Relaxed surfaces of ThW6Cl12S16H10N2 (P-1)

Miller indices refer to the conventional cell with roughly a = 9.2 Å, b = 9.2 Å, c = 13.1 Å, alpha = 72.9°, beta = 107.8°, gamma = 120.0°. A slab's termination, or an adsorbate's site, needn't be the most stable one. Unless it was free, the lattice is the bulk crystal's, which may come from another functional.

A (10-1) slab (24 Cl, 20 H, 4 N, 32 S, 2 Th and 12 W atoms), relaxed in r2SCAN+rVV10 with the first 40 atoms held:
94
Lattice="9.214 0 0 -0.6004 13.2823 0 0 0 30.7957" pbc="T T F"
Cl 6.89 1.447 12.453
S 0.158 8.183 12.488
W 7.784 6.489 12.79
Cl 5.593 5.041 12.855
S 0.479 13.002 12.928
H 3.806 10.426 13.291
Cl 6.673 11.638 13.257
S 2.852 6.875 13.502
H 4.813 9.158 13.667
Cl 3.547 1.973 13.933
S 1.677 4.869 14.002
N 4.182 9.861 14.064
S 0.228 3.158 14.337
W 0.621 7.005 14.445
H 3.382 9.426 14.542
H 4.682 10.484 14.695
S 8.033 5.519 14.964
S 7.448 7.489 15.013
H 4.215 5.434 15.222
Cl 1.233 9.201 15.336
Cl 3.107 12.472 15.46
H 0.725 2.957 15.574
S 6.707 0.902 15.783
S 6.122 2.872 15.832
H -0.342 11.189 16.101
H 0.958 12.247 16.254
W 4.319 1.386 16.351
S 4.712 5.233 16.458
N 0.158 11.812 16.732
S 3.263 3.522 16.794
Cl 1.394 6.418 16.863
H -0.473 12.515 17.129
S 2.089 1.515 17.294
Cl 6.88 10.035 17.538
H 0.534 11.247 17.504
Cl 8.561 3.35 17.941
S 3.861 8.671 17.868
W 6.37 1.902 18.005
S 4.783 0.208 18.308
Cl 7.264 6.944 18.342
Cl 7.323 10.284 7.387
H 8.763 2.425 7.595
S 1.296 0.086 8.343
S 1.313 11.33 8.332
H 5.249 9.464 8.601
S -0.001 2.405 8.861
H 4.07 8.292 9.016
W 8.16 11.849 8.952
S 7.626 0.642 9.333
N 4.669 9.055 9.341
Cl 5.79 3.596 9.389
H 4.061 9.768 9.771
S 5.93 11.988 9.923
Cl 2.189 7.285 10.126
H 5.279 8.681 10.09
Cl 3.807 0.556 10.382
S 8.349 5.889 10.425
W 1.034 12.385 10.546
Cl 2.503 4.177 10.834
S 8.655 10.666 10.876
Cl 2.685 10.781 11.374
W 7.7 12.768 11.399
S 0.814 1.147 11.499
Th 4.707 2.817 11.592
S 8.602 4.446 11.826
W 1.121 6.11 11.975
Cl 6.14 8.124 11.97
Cl 8.014 0.266 18.825
W 3.819 2.28 18.821
S 5.552 3.944 18.969
Th 0.234 5.574 19.204
S 4.126 7.244 19.296
W 5.854 8.905 19.397
Cl 1.655 10.892 19.422
S 4.899 11.007 19.919
Cl 2.438 4.214 19.961
W 3.306 9.288 20.25
S 5.805 2.502 20.37
Cl 1.134 7.835 20.414
Cl 2.751 1.105 20.67
H 8.275 12.992 20.706
S 7.624 9.685 20.873
H 0.279 11.905 21.024
Cl 8.365 4.794 21.407
S 6.529 7.748 21.462
N -0.329 12.618 21.455
H 0.87 0.098 21.779
W 5.394 9.824 21.843
S 4.941 5.985 21.935
H 8.305 12.209 22.195
S 3.644 8.305 22.453
S 3.027 10.343 22.464
H 5.391 5.966 23.201
Cl 6.231 11.389 23.409

A (011) slab (24 Cl, 20 H, 4 N, 32 S, 2 Th and 12 W atoms), relaxed in r2SCAN+rVV10 with the first 38 atoms held:
94
Lattice="9.2208 0 0 -0.7845 13.3957 0 0 0 29.9948" pbc="T T F"
Cl 1.07 8.973 12.151
W 2.12 3.868 12.369
Cl -0.041 5.314 12.533
S 4.496 10.435 12.612
S 6.426 3.228 13.021
Cl 1.58 12.038 13.012
H 9.116 1.094 13.288
S 5.595 4.996 13.527
Cl 6.914 8.254 13.517
H -0.405 12.92 13.5
H 7.223 13.303 13.729
N 8.959 0.247 13.85
W 4.11 3.182 13.993
S 3.575 7.02 14.078
H 2.387 7.647 14.192
S 1.776 2.779 14.508
S 2.584 5.015 14.453
H 9.168 0.406 14.841
Cl 4.732 1.001 14.826
Cl 7.009 11.013 15.169
H 2.573 11.607 15.154
S -0.064 6.998 15.542
S 0.744 9.234 15.487
H 0.133 4.367 15.803
S 8.166 4.994 15.917
W 7.631 8.832 16.002
N 2.782 11.766 16.145
H 3.734 12.106 16.265
Cl 4.827 3.759 16.478
S 6.146 7.017 16.468
H 2.14 12.489 16.495
H 2.625 10.919 16.707
S 5.315 8.785 16.974
Cl 0.156 13.372 16.983
S 7.245 1.579 17.383
Cl 2.561 6.699 17.462
W 0.4 8.145 17.626
Cl 1.45 3.041 17.844
Cl 2.424 13.189 6.918
H 8.269 0.943 8.007
S 4.613 9.993 8.073
S 5.478 12.266 8.128
S 3.597 7.985 8.389
H 4.776 7.416 8.704
W 3.159 11.828 8.662
N 8.237 1.263 8.971
H 7.422 1.887 9.125
Cl 0.224 6.797 9.082
S 1.592 10.066 9.052
H 9.085 1.759 9.258
H 8.106 0.453 9.609
Cl 5.6 2.844 9.627
S 0.831 11.868 9.642
Cl 7.266 9.62 9.905
S 2.722 4.522 10.015
W 5.141 11.094 10.242
Cl 6.151 5.94 10.365
S 3.697 12.91 10.643
S 4.145 9.074 11.086
W 2.577 10.885 11.116
Th 8.229 7.473 11.245
Cl 6.869 12.531 11.247
Cl 0.404 2.346 11.441
W 4.653 4.084 11.496
S 3.071 5.905 11.518
S 3.563 2.064 12.005
S 8.178 9.949 17.99
S 8.67 6.109 18.477
W 7.088 7.929 18.498
Cl 2.116 9.667 18.554
Th 3.512 4.541 18.749
Cl 4.087 12.878 18.747
W -0.057 1.128 18.879
S 7.595 2.94 18.909
S 7.26 12.499 19.352
Cl 5.59 6.074 19.629
W 6.6 0.92 19.752
S -0.202 7.491 19.98
Cl 4.475 2.394 20.09
S 1.69 0.146 20.353
Cl 6.141 9.169 20.368
H 3.635 11.56 20.386
H 2.656 10.254 20.737
S 0.928 1.948 20.943
Cl 2.296 5.217 20.912
H 4.319 10.127 20.87
N 3.504 10.75 21.024
W 8.582 0.185 21.333
H 6.965 4.598 21.291
S 8.144 4.029 21.606
S 7.128 2.021 21.922
S 5.478 13.143 21.866
H 3.472 11.07 21.988
Cl -0.688 12.22 23.077

A (10-2) slab (24 Cl, 20 H, 4 N, 32 S, 2 Th and 12 W atoms), relaxed in r2SCAN+rVV10 with the first 40 atoms held:
94
Lattice="9.214 0 0 4.1177 17.7054 0 0 0 28.0971" pbc="T T F"
W 1.652 1.83 11.816
S 10.032 4.071 11.806
H 8.872 15.11 11.759
Cl 10.447 12.985 11.897
W 9.835 10.617 12.007
N 9.372 15.941 12.071
H 8.74 16.745 12.138
S 7.448 11.294 12.32
W 8.319 2.508 12.385
Cl 6.89 4.735 12.525
S 10.891 8.492 12.499
S 9.279 0.419 12.8
H 9.748 15.75 13.01
S 8.033 9.484 13.1
Cl 3.285 0.711 13.222
H 4.215 9.516 13.37
S 9.442 7.078 13.52
Cl 6.88 14.664 13.548
Cl 3.547 5.833 13.649
S 1.08 3.366 13.679
Cl 10.608 11.096 14.448
S 3.861 13.563 14.418
Cl 7.274 2.265 14.549
S 4.712 9.851 14.577
H 9.939 7.413 14.727
Cl 10.869 16.218 14.875
S 6.122 7.445 14.997
H 4.407 1.178 15.088
S 4.876 16.51 15.297
S 3.263 8.437 15.598
Cl 7.264 12.193 15.572
W 5.835 14.421 15.712
S 6.707 5.635 15.777
H 5.414 0.184 15.959
N 4.782 0.988 16.026
W 4.319 6.312 16.09
Cl 3.707 3.944 16.2
H 5.282 1.818 16.338
S 4.122 12.858 16.291
W 12.502 15.099 16.281
H 8.824 3.569 7.711
Cl 2.277 9.125 8.067
S 8.356 7.969 8.78
S 9.249 4.082 8.879
Cl 5.827 5.322 8.871
Cl 6.147 10.647 9.296
S 1.348 1.812 9.391
S 9.368 10.914 9.707
Cl 2.492 6.497 9.914
S 7.671 2.682 10.017
Cl 12.212 16.138 10.009
W 10.345 8.813 10.115
S 6.105 17.658 10.242
H 5.003 12.18 10.386
H 4.413 13.781 10.357
W 8.823 0.647 10.56
S 8.607 7.233 10.654
W 7.776 9.485 10.689
N 4.529 12.939 10.925
Cl 3.829 3.059 11.097
Th 4.706 5.657 11.159
S 2.87 10.125 11.229
H 3.593 12.619 11.222
S 6.572 1.148 11.36
Cl 5.573 8.188 11.353
H 10.153 16.137 11.435
H 5.092 13.164 11.75
H 9.062 3.765 16.347
H 4.001 0.792 16.662
Cl 8.582 8.741 16.744
S 7.583 15.781 16.737
H 1.348 4.31 16.875
S 2.07 6.804 16.868
Th 9.448 11.272 16.938
Cl 10.326 13.87 17
N 9.626 3.989 17.172
W 6.379 7.444 17.408
S 5.548 9.696 17.443
W 5.331 16.282 17.537
H 9.741 3.148 17.74
H 9.152 4.749 17.711
S 12.167 16.976 17.855
W 3.81 8.116 17.982
Cl 1.943 0.791 18.088
S 6.483 14.247 18.08
Cl 2.449 10.431 18.183
S 4.786 6.015 18.39
S 3.592 15.117 18.706
Cl 8.008 6.282 18.801
Cl 8.328 11.607 19.226
S 4.905 12.847 19.218
S 5.799 8.959 19.317
Cl 2.663 7.804 20.03
H 5.33 13.36 20.386

A (012) slab (24 Cl, 20 H, 4 N, 32 S, 2 Th and 12 W atoms), relaxed in r2SCAN+rVV10 with the first 38 atoms held:
94
Lattice="9.2208 0 0 3.9301 17.9248 0 0 0 27.9159" pbc="T T F"
W 5.323 15.946 11.743
Cl 4.941 4.871 11.75
N 3.775 1.931 11.876
W 4.319 7.202 11.884
H 3.618 0.928 12.042
H 4.727 2.192 12.125
S 1.985 6.623 12.189
S 5.803 9.048 12.202
W 12.008 15.384 12.424
H 3.133 2.448 12.492
Cl 10.5 13.239 12.577
S 3.87 17.424 12.809
S 2.792 8.686 13.055
Cl 7.019 16.938 13.204
Cl 1.149 3.052 13.298
S 3.783 10.668 13.534
Cl 7.122 12.024 13.528
S 4.705 14.384 13.596
H 2.596 11.193 13.895
H 9.562 7.541 14.021
S 7.453 4.351 14.32
Cl 5.036 6.71 14.388
S 8.375 8.067 14.382
Cl 11.009 15.682 14.618
Cl 5.139 1.796 14.712
S 9.366 10.049 14.861
S 8.288 1.31 15.107
Cl 1.658 5.495 15.339
H 9.025 16.287 15.424
W 9.371 3.35 15.491
S 6.354 9.686 15.714
S 10.173 12.111 15.727
H 7.431 16.543 15.791
H 8.54 17.806 15.874
W 7.839 11.533 16.031
N 8.383 16.803 16.04
W 6.835 2.788 16.173
Cl 7.217 13.863 16.166
Cl 5.934 8.633 7.875
S 2.93 9.981 8.743
H 5.011 13.216 8.792
S 3.821 13.85 8.791
Cl 9.669 12.571 8.904
Cl 9.829 7.371 9.238
S 4.816 15.807 9.302
S 3.805 6.946 9.593
Cl 6.335 11.259 9.722
Cl 7.947 1.513 9.923
W 4.874 9.009 9.95
S 11.018 15.483 10.2
H 8.624 3.982 10.31
H 9.052 5.639 10.334
S 5.667 17.886 10.278
W 2.32 8.441 10.643
W 12.576 17.258 10.574
S 3.256 10.653 10.666
H 3.58 2.168 10.906
N 8.664 4.833 10.878
Cl 7.462 14.746 10.891
S 6.666 7.641 11.032
Th 8.436 12.201 11.125
H 7.719 5.055 11.206
Cl 9.367 9.715 11.381
S 10.243 16.871 11.477
S 4.35 13.746 11.647
H 9.272 4.652 11.688
H 12.107 14.082 16.228
S 7.808 4.988 16.269
S 1.915 1.863 16.439
Cl 2.791 9.019 16.535
H 4.439 13.68 16.71
Th 3.721 6.533 16.791
S 5.492 11.094 16.884
Cl 4.696 3.989 17.025
N 3.493 13.902 17.038
H 8.578 16.567 17.01
S 8.902 8.081 17.25
W 8.803 1.476 17.342
W 9.838 10.293 17.273
S 6.491 0.848 17.638
H 3.105 13.095 17.582
H 3.534 14.753 17.606
S 1.139 3.251 17.716
W 7.284 9.725 17.966
Cl 4.211 17.221 17.993
Cl 5.823 7.475 18.194
S 8.353 11.789 18.323
S 7.342 2.927 18.614
Cl 11.549 11.364 18.678
Cl 2.489 6.163 19.012
S 8.337 4.884 19.125
H 7.147 5.518 19.124
S 9.228 8.754 19.173
Cl 6.224 10.101 20.041

A (001) slab (12 Cl, 10 H, 2 N, 16 S, 1 Th and 6 W atoms), relaxed in r2SCAN+rVV10 with the first 21 atoms held:
47
Lattice="9.1091 0 0 -4.5477 8.0135 0 0 0 30.0827" pbc="T T F"
W 1.337 4.208 12.046
W -1.18 3.351 12.076
Cl 3.171 0.103 13.353
Cl 6.523 1.665 13.479
Cl 3.507 3.798 13.509
S 1.106 6.048 13.555
S -2.035 4.938 13.65
H 0.444 0.14 13.821
S 0.358 3.009 13.918
S 4.306 7.185 14.445
Th 4.375 1.792 15.041
S -0.105 4.413 15.638
S 8.391 0.575 16.164
H -0.804 3.444 16.262
S -2.873 6.66 16.433
S 3.095 5.55 16.528
Cl 2.226 1.92 16.604
Cl 0.694 7.8 16.574
Cl 5.578 3.481 16.73
W 0.82 0.234 18.007
W 2.865 7.39 18.037
H 4.38 1.853 7.689
N 4.354 1.831 8.701
H 4.073 0.897 9.06
H 5.284 2.051 9.118
H 3.684 2.525 9.088
Cl -1.398 7.447 10.147
Cl 6.908 1.954 10.323
Cl 3.048 4.032 10.307
S -0.171 4.459 10.251
S 1.699 6.698 11.728
S 0.733 1.863 11.847
S 6.123 5.081 11.815
W -0.692 5.991 11.961
W 4.893 5.607 18.122
S 8.016 1.722 18.236
S -1.921 6.517 18.268
S 2.502 4.9 18.354
Cl 1.841 1.631 19.759
S 4.372 7.139 19.831
Cl 1.153 7.566 19.776
Cl 5.599 4.151 19.936
H 5.065 1.059 20.995
H 3.466 1.533 20.965
H 4.676 2.687 21.022
N 4.395 1.754 21.382
H 4.369 1.732 22.394

A (10-1) slab (36 Cl, 30 H, 6 N, 48 S, 3 Th and 18 W atoms), relaxed in r2SCAN+rVV10 with the first 61 atoms held:
141
Lattice="9.214 0 0 -0.6004 13.2823 0 0 0 38.2078" pbc="T T F"
W 0.621 7.005 14.445
H 3.382 9.426 14.542
H 4.682 10.484 14.695
S 8.033 5.519 14.964
S 7.448 7.489 15.013
H 4.215 5.434 15.222
Cl 1.233 9.201 15.336
Cl 3.107 12.472 15.46
H 0.725 2.957 15.574
S 6.707 0.902 15.783
S 6.122 2.872 15.832
H -0.342 11.189 16.101
H 0.958 12.247 16.254
W 4.319 1.386 16.351
S 4.712 5.233 16.458
N 0.158 11.812 16.732
S 3.263 3.522 16.794
Cl 1.394 6.418 16.863
H -0.473 12.515 17.129
S 2.089 1.515 17.294
Cl 6.88 10.035 17.538
H 0.534 11.247 17.504
Cl 8.561 3.35 17.941
S 3.861 8.671 17.868
W 6.37 1.902 18.005
S 4.783 0.208 18.308
Cl 7.264 6.944 18.342
Cl 8.003 0.297 18.814
W 3.823 2.279 18.805
S 5.536 3.941 18.935
Th 0.222 5.594 19.104
S 4.122 7.246 19.273
W 5.835 8.908 19.402
Cl 1.655 10.891 19.394
Cl 2.395 4.243 19.866
S 4.876 10.98 19.9
W 3.288 9.286 20.203
S 5.798 2.517 20.34
Cl 1.097 7.838 20.267
Cl 2.778 1.152 20.67
H 8.524 13.223 20.703
S 7.57 9.672 20.914
H 0.317 11.955 21.079
Cl 8.265 4.77 21.345
S 6.395 7.666 21.414
N -0.314 12.657 21.476
S 4.946 5.955 21.749
W 5.339 9.802 21.857
H 8.1 12.223 21.954
H 0.186 13.28 22.107
S 3.537 8.315 22.376
S 2.952 10.286 22.425
H -0.281 8.231 22.634
Cl 5.951 11.998 22.748
Cl 8.425 1.986 22.872
H 5.444 5.754 22.986
S 2.211 3.699 23.195
S 1.626 5.669 23.244
H 4.977 0.704 23.513
H 6.277 1.762 23.666
W -0.177 4.183 23.763
Cl 7.265 10.204 7.372
H 8.61 2.352 7.488
S 1.199 0.067 8.217
S 1.257 11.307 8.226
H 5.274 9.43 8.572
S -0.082 2.361 8.727
H 4.089 8.253 8.934
W 8.121 11.799 8.902
S 7.543 0.562 9.293
Cl 5.818 3.642 9.327
N 4.669 9.014 9.29
H 4.044 9.721 9.706
S 5.907 11.926 9.936
Cl 2.19 7.32 10.134
H 5.255 8.636 10.056
Cl 3.766 0.623 10.192
S 8.362 5.89 10.417
W 1.023 12.407 10.422
Cl 2.505 4.198 10.801
S 8.696 10.657 10.826
S 0.767 1.175 11.339
Cl 2.721 10.857 11.281
W 7.708 12.739 11.354
Th 4.72 2.813 11.504
S 8.62 4.452 11.828
W 1.125 6.129 11.966
Cl 6.138 8.122 11.95
Cl 6.852 1.372 12.405
S 0.157 8.204 12.49
Cl 5.589 5.028 12.81
W 7.783 6.492 12.774
S 0.539 13.077 12.78
H 3.793 10.451 13.298
Cl 6.78 11.578 13.275
S 2.873 6.874 13.5
H 4.807 9.174 13.642
Cl 3.614 1.989 13.847
S 1.714 4.879 13.973
N 4.176 9.87 14.056
S 0.209 3.114 14.334
S 0.235 8.074 23.874
N 5.483 1.317 24.152
S 7.945 6.308 24.234
Cl 6.044 9.199 24.361
H 4.852 2.014 24.566
S 6.786 4.313 24.708
H 5.865 0.736 24.91
Cl 2.278 12.892 24.933
W 1.875 4.696 25.434
Cl 4.07 6.159 25.398
S 8.519 11.393 25.427
S 0.288 2.984 25.718
Cl 2.806 9.815 25.802
W 8.533 5.058 26.242
Cl 3.52 3.066 26.258
S 1.038 6.735 26.379
Th 4.938 8.374 26.704
Cl 6.937 0.331 26.927
S -0.322 10.012 26.869
W 1.35 11.73 26.854
S 0.962 0.531 27.382
Cl 7.154 6.99 27.407
S 1.296 5.298 27.79
W 8.035 12.063 27.786
Cl 5.893 10.565 28.016
Cl 7.468 3.867 28.074
H 4.403 2.551 28.152
S 3.151 12.544 28.272
H 5.615 1.466 28.502
N 4.989 2.173 28.918
Cl 3.841 7.545 28.881
S 2.115 10.626 28.915
H 5.569 2.935 29.274
W 0.937 12.671 29.306
S 0.527 8.827 29.481
H 4.384 1.757 29.635
S 8.459 11.12 29.991
S 7.801 13.163 29.982
H 1.048 8.836 30.72
Cl 2.394 0.983 30.836
